Relaxed point defects in W3MoS8 (P-6m2)

Each is one defect in a periodic cell, named by the atoms that it adds and removes. Nearby atoms may have rearranged, and its site needn't be the most stable one. Unless it was free, the lattice is the bulk crystal's, which may come from another functional.

One interstitial H atom (HMo9S72W27, charge -1), loosely relaxed in r2SCAN+rVV10:
109
Lattice="9.5123 0 0 4.7562 8.2379 0 0 0 24.9545" pbc="T T T"
S 3.169 1.83 1.554
S 6.339 1.83 1.554
S 9.51 1.83 1.554
S 4.754 4.576 1.554
S 7.925 4.576 1.554
S 11.096 4.575 1.554
S 6.339 7.321 1.554
S 9.51 7.321 1.554
S 12.681 7.321 1.554
S 0.007 0.005 4.681
S 3.177 0.006 4.68
S 6.348 0.007 4.677
S 1.592 2.749 4.681
S 4.766 2.753 4.683
S 7.934 2.753 4.682
S 3.177 5.493 4.68
S 6.349 5.497 4.682
S 9.522 5.495 4.682
W 3.182 1.841 6.24
W 6.356 1.839 6.24
W 9.523 1.84 6.241
W 4.768 4.589 6.242
W 7.939 4.587 6.241
W 11.111 4.582 6.241
W 6.353 7.333 6.241
W 9.526 7.331 6.234
W 12.691 7.328 6.234
S 3.181 0.008 7.795
S 6.348 0.004 7.799
S 9.513 0.005 7.795
S 1.594 2.744 7.805
S 4.766 2.752 7.801
S 7.935 2.753 7.802
S 3.178 5.497 7.803
S 6.35 5.497 7.801
S 9.521 5.499 7.801
H 1.564 0.391 9.854
S 6.333 7.497 10.745
S 3.184 1.87 10.926
S 6.345 1.852 10.936
S 9.511 1.861 10.915
S 11.097 4.586 10.927
S 9.516 7.319 10.919
S 12.671 7.319 10.922
S 4.789 4.611 10.952
S 7.892 4.602 10.955
Mo 0.012 0.012 12.441
Mo 3.146 0.014 12.439
Mo 6.331 0.007 12.472
Mo 4.759 2.758 12.498
Mo 7.928 2.751 12.502
Mo 11.097 2.755 12.478
Mo 3.167 5.483 12.483
Mo 9.504 5.482 12.482
Mo 6.343 5.473 12.582
S 3.165 1.823 14.029
S 6.345 1.825 14.043
S 9.522 1.821 14.028
S 11.096 4.583 14.039
S 6.344 7.35 14.019
S 9.505 7.328 14.019
S 12.681 7.33 14.019
S 4.733 4.574 14.071
S 7.945 4.564 14.067
S 0.005 0.004 17.131
S 3.177 0.004 17.131
S 6.348 0.002 17.13
S 1.592 2.75 17.13
S 4.763 2.749 17.129
S 7.933 2.749 17.13
S 3.176 5.498 17.131
S 6.348 5.497 17.128
S 9.52 5.497 17.131
W 3.181 1.839 18.691
W 6.352 1.838 18.691
W 9.523 1.838 18.691
W 4.767 4.585 18.689
W 7.938 4.585 18.69
W 11.109 4.584 18.691
W 6.352 7.331 18.691
W 9.523 7.331 18.692
W 12.693 7.331 18.692
S 0.007 0.004 20.25
S 1.591 2.749 20.25
S 4.762 2.75 20.248
S 7.933 2.75 20.248
S 3.177 5.495 20.249
S 6.348 5.496 20.248
S 9.518 5.496 20.249
S 3.176 0.004 20.25
S 6.347 0.004 20.25
S 3.169 1.83 23.39
S 6.339 1.829 23.39
S 9.51 1.83 23.39
S 4.754 4.576 23.39
S 7.925 4.576 23.39
S 11.096 4.576 23.39
S 6.339 7.321 23.39
S 9.51 7.322 23.39
S 12.681 7.321 23.39
W 4.749 2.741 24.949
W 7.92 2.74 24.949
W 11.091 2.74 24.949
W 6.335 5.486 24.949
W 9.506 5.486 24.949
W 12.677 5.486 24.949
W 7.92 8.233 24.949
W 11.091 8.232 24.949
W 14.262 8.233 24.949

One interstitial H atom (HMo9S72W27, atomic moments summing to 0.8 μB), loosely relaxed in r2SCAN+rVV10:
109
Lattice="9.5123 0 0 4.7562 8.2379 0 0 0 24.9545" pbc="T T T"
S 3.168 1.83 1.55
S 6.339 1.83 1.55
S 9.51 1.83 1.55
S 4.754 4.576 1.55
S 7.924 4.576 1.55
S 11.095 4.576 1.55
S 6.339 7.322 1.55
S 9.51 7.322 1.55
S 12.681 7.322 1.55
S 0.005 0.009 4.675
S 3.179 0.008 4.675
S 6.348 0.01 4.673
S 1.592 2.755 4.675
S 4.764 2.756 4.676
S 7.933 2.756 4.676
S 3.177 5.497 4.675
S 6.348 5.5 4.676
S 9.52 5.498 4.676
W 3.183 1.845 6.233
W 6.353 1.843 6.235
W 9.523 1.846 6.233
W 4.767 4.59 6.236
W 7.938 4.59 6.236
W 11.109 4.588 6.236
W 6.353 7.335 6.232
W 9.527 7.333 6.231
W 12.69 7.332 6.231
S 3.184 0.009 7.784
S 6.348 0.008 7.793
S 9.512 0.009 7.783
S 1.592 2.753 7.794
S 4.763 2.755 7.794
S 7.933 2.755 7.795
S 3.177 5.5 7.795
S 6.348 5.502 7.795
S 9.52 5.5 7.795
H 1.569 0.201 9.841
S 6.335 7.448 10.817
S 3.181 1.865 10.932
S 6.343 1.851 10.934
S 9.505 1.863 10.927
S 4.769 4.596 10.947
S 7.916 4.591 10.944
S 11.097 4.588 10.928
S 9.518 7.33 10.921
S 12.674 7.329 10.922
Mo 3.167 0.021 12.46
Mo 6.336 0.009 12.476
Mo 9.504 0.022 12.461
Mo 4.753 2.756 12.493
Mo 7.925 2.753 12.496
Mo 11.094 2.757 12.485
Mo 6.341 5.46 12.547
Mo 9.507 5.501 12.479
Mo 12.678 5.501 12.481
S 3.167 1.834 14.038
S 6.343 1.835 14.042
S 9.515 1.834 14.038
S 11.096 4.591 14.037
S 6.341 7.338 14.01
S 9.508 7.337 14.025
S 12.684 7.336 14.026
S 4.738 4.578 14.063
S 7.944 4.573 14.063
S 0.007 0.005 17.139
S 3.178 0.005 17.139
S 6.348 0.005 17.139
S 1.592 2.752 17.139
S 4.763 2.751 17.139
S 7.934 2.751 17.139
S 3.177 5.498 17.139
S 6.349 5.498 17.138
S 9.52 5.498 17.139
W 3.182 1.841 18.697
W 6.353 1.84 18.697
W 9.524 1.84 18.697
W 4.768 4.587 18.696
W 7.939 4.587 18.696
W 11.109 4.587 18.697
W 6.353 7.333 18.697
W 9.524 7.333 18.698
W 12.695 7.333 18.698
S 0.007 0.006 20.256
S 3.178 0.006 20.256
S 6.348 0.006 20.256
S 1.592 2.751 20.255
S 4.763 2.752 20.255
S 7.934 2.752 20.255
S 3.178 5.497 20.255
S 6.348 5.497 20.255
S 9.519 5.497 20.255
S 3.168 1.83 23.387
S 6.339 1.83 23.387
S 9.51 1.83 23.387
S 4.754 4.576 23.387
S 7.924 4.576 23.387
S 11.095 4.576 23.387
S 6.339 7.322 23.387
S 9.51 7.322 23.387
S 12.681 7.322 23.387
W 4.749 2.74 24.946
W 7.92 2.741 24.946
W 11.09 2.74 24.946
W 6.334 5.486 24.946
W 9.505 5.486 24.946
W 12.676 5.486 24.946
W 7.92 8.233 24.946
W 11.09 8.233 24.946
W 14.261 8.233 24.946

One interstitial H atom (HMo19S152W57, charge +1), loosely relaxed in r2SCAN+rVV10:
229
Lattice="11.0977 8.2379 0 -1.5854 13.7299 0 4.7562 -2.746 24.9545" pbc="T T T"
W -0.001 0 0.001
W 1.585 2.746 0.001
W -0.001 5.492 0.001
W 3.17 5.492 0.001
W 6.341 5.492 0.001
W 1.584 8.238 0.001
W 4.755 8.238 0.001
W 7.926 8.238 0.001
W -0.001 10.984 0.001
W 3.17 10.984 0.001
W 6.34 10.984 0.001
W 9.511 10.984 0.001
W 1.584 13.73 0.001
W 4.755 13.73 0.001
W 7.926 13.73 0.001
W 3.17 16.476 0.001
W 6.34 16.476 0.001
W 9.511 16.476 0.001
W 7.926 19.222 0.001
S 1.583 4.576 1.562
S 4.754 4.575 1.562
S -0.002 7.321 1.562
S 3.169 7.321 1.562
S 6.339 7.321 1.562
S 9.51 7.322 1.562
S 1.583 10.067 1.562
S 4.754 10.067 1.562
S 7.925 10.067 1.562
S 11.096 10.067 1.562
S -0.002 12.813 1.562
S 3.168 12.813 1.562
S 6.339 12.813 1.562
S 9.51 12.813 1.562
S 1.583 15.559 1.562
S 4.754 15.559 1.562
S 7.925 15.559 1.562
S 6.34 18.305 1.562
S 9.51 18.305 1.562
S 1.592 2.757 4.687
S 4.761 2.755 4.686
S 3.175 5.502 4.686
S 6.345 5.5 4.687
S 1.59 8.248 4.686
S 4.76 8.247 4.686
S 7.929 8.245 4.685
S 11.101 8.244 4.689
S 0.004 10.993 4.687
S 3.175 10.993 4.686
S 6.344 10.993 4.686
S 9.513 10.995 4.687
S 1.591 13.738 4.686
S 4.761 13.739 4.686
S 7.931 13.74 4.686
S 11.102 13.742 4.685
S 6.345 16.485 4.686
S 9.516 16.487 4.687
S 7.93 19.231 4.687
W 3.177 1.835 6.249
W 1.587 4.589 6.248
W 4.758 4.583 6.249
W 7.928 4.584 6.249
W 3.173 7.331 6.249
W 6.342 7.329 6.249
W 9.509 7.329 6.25
W 1.589 10.076 6.25
W 4.758 10.075 6.249
W 7.926 10.073 6.248
W 11.1 10.078 6.242
W 0.008 12.821 6.25
W 3.176 12.821 6.249
W 6.345 12.821 6.249
W 9.516 12.827 6.248
W 4.76 15.567 6.249
W 7.93 15.569 6.249
W 11.101 15.571 6.249
W 9.515 18.316 6.25
S 1.592 2.757 7.805
S 4.762 2.754 7.81
S 3.175 5.502 7.81
S 6.344 5.5 7.811
S 9.515 5.499 7.811
S 1.59 8.247 7.811
S 4.759 8.247 7.811
S 7.927 8.246 7.811
S 11.102 8.245 7.805
S 3.175 10.992 7.811
S 6.343 10.993 7.81
S 9.511 10.996 7.804
S 1.594 13.737 7.811
S 4.762 13.739 7.811
S 7.93 13.741 7.809
S 11.102 13.743 7.81
S 6.346 16.485 7.81
S 9.516 16.486 7.81
S 11.103 19.229 7.811
H 11.13 9.988 9.666
S 3.198 1.813 10.916
S 1.603 4.576 10.915
S 4.77 4.564 10.92
S 7.932 4.556 10.92
S 3.183 7.31 10.92
S 6.35 7.308 10.922
S 9.509 7.289 10.919
S 12.698 7.288 10.919
S 1.591 10.044 10.921
S 4.753 10.054 10.919
S 7.909 10.051 10.914
S 3.172 12.798 10.923
S 6.338 12.802 10.919
S 9.508 12.815 10.913
S 4.766 15.545 10.92
S 7.929 15.547 10.919
S 11.104 15.54 10.921
S 9.518 18.281 10.922
S 11.11 10.043 11.022
Mo 3.172 -0.013 12.482
Mo 4.769 2.731 12.478
Mo 3.182 5.482 12.476
Mo 6.353 5.478 12.479
Mo 9.516 5.47 12.479
Mo 1.594 8.217 12.479
Mo 4.765 8.227 12.479
Mo 7.937 8.226 12.48
Mo 11.105 8.174 12.481
Mo 3.172 10.968 12.479
Mo 6.339 10.969 12.476
Mo 9.477 10.989 12.469
Mo 12.732 10.99 12.475
Mo 4.758 13.717 12.478
Mo 7.929 13.719 12.474
Mo 11.104 13.707 12.477
Mo 6.347 16.46 12.479
Mo 9.518 16.454 12.478
Mo 11.106 19.198 12.479
S 3.188 1.817 14.043
S 6.349 1.815 14.038
S 4.767 4.563 14.036
S 7.933 4.556 14.039
S 3.181 7.308 14.037
S 6.35 7.309 14.036
S 9.513 7.294 14.044
S 12.693 7.292 14.044
S 1.59 10.044 14.038
S 4.757 10.055 14.038
S 7.922 10.057 14.039
S 11.103 10.053 14
S 3.174 12.798 14.036
S 6.343 12.8 14.035
S 9.51 12.803 14.037
S 12.697 12.806 14.04
S 7.93 15.542 14.037
S 11.104 15.538 14.035
S 9.518 18.282 14.037
S 3.173 0.001 17.148
S 4.759 2.747 17.148
S 7.929 2.747 17.148
S 3.173 5.493 17.148
S 6.344 5.493 17.148
S 9.515 5.492 17.148
S 12.686 5.493 17.147
S 4.759 8.239 17.148
S 7.929 8.239 17.148
S 11.1 8.239 17.147
S 3.173 10.985 17.148
S 6.344 10.985 17.148
S 9.515 10.985 17.147
S 12.685 10.985 17.147
S 4.759 13.731 17.148
S 7.929 13.731 17.148
S 11.1 13.731 17.147
S 9.515 16.477 17.148
S 12.686 16.477 17.148
W 4.757 -0.916 18.709
W 3.172 1.83 18.708
W 6.343 1.83 18.709
W 4.757 4.576 18.709
W 7.928 4.576 18.709
W 11.099 4.576 18.709
W 3.172 7.322 18.709
W 6.343 7.322 18.709
W 9.514 7.322 18.708
W 12.684 7.322 18.708
W 4.758 10.068 18.709
W 7.929 10.068 18.709
W 11.099 10.068 18.708
W 6.343 12.814 18.709
W 9.514 12.814 18.708
W 12.684 12.814 18.708
W 7.928 15.56 18.709
W 11.099 15.56 18.709
W 12.685 18.306 18.709
S 6.344 0.001 20.271
S 4.758 2.747 20.271
S 7.929 2.747 20.271
S 3.173 5.493 20.271
S 6.344 5.493 20.271
S 9.515 5.493 20.271
S 12.685 5.493 20.271
S 4.758 8.239 20.271
S 7.93 8.239 20.271
S 11.1 8.239 20.271
S 14.271 8.239 20.271
S 3.173 10.985 20.271
S 6.344 10.985 20.271
S 9.515 10.985 20.271
S 12.685 10.985 20.271
S 7.929 13.731 20.271
S 11.1 13.731 20.271
S 9.515 16.477 20.271
S 12.685 16.477 20.271
S 4.754 -0.917 23.393
S 6.34 1.83 23.393
S 9.51 1.829 23.393
S 4.754 4.575 23.394
S 7.925 4.575 23.393
S 11.096 4.575 23.393
S 6.339 7.321 23.394
S 9.51 7.321 23.393
S 12.681 7.321 23.393
S 4.754 10.067 23.394
S 7.925 10.067 23.393
S 11.095 10.067 23.393
S 14.266 10.067 23.393
S 6.34 12.813 23.393
S 9.51 12.813 23.394
S 12.681 12.813 23.394
S 11.096 15.559 23.394
S 14.266 15.559 23.394
S 12.681 18.305 23.394
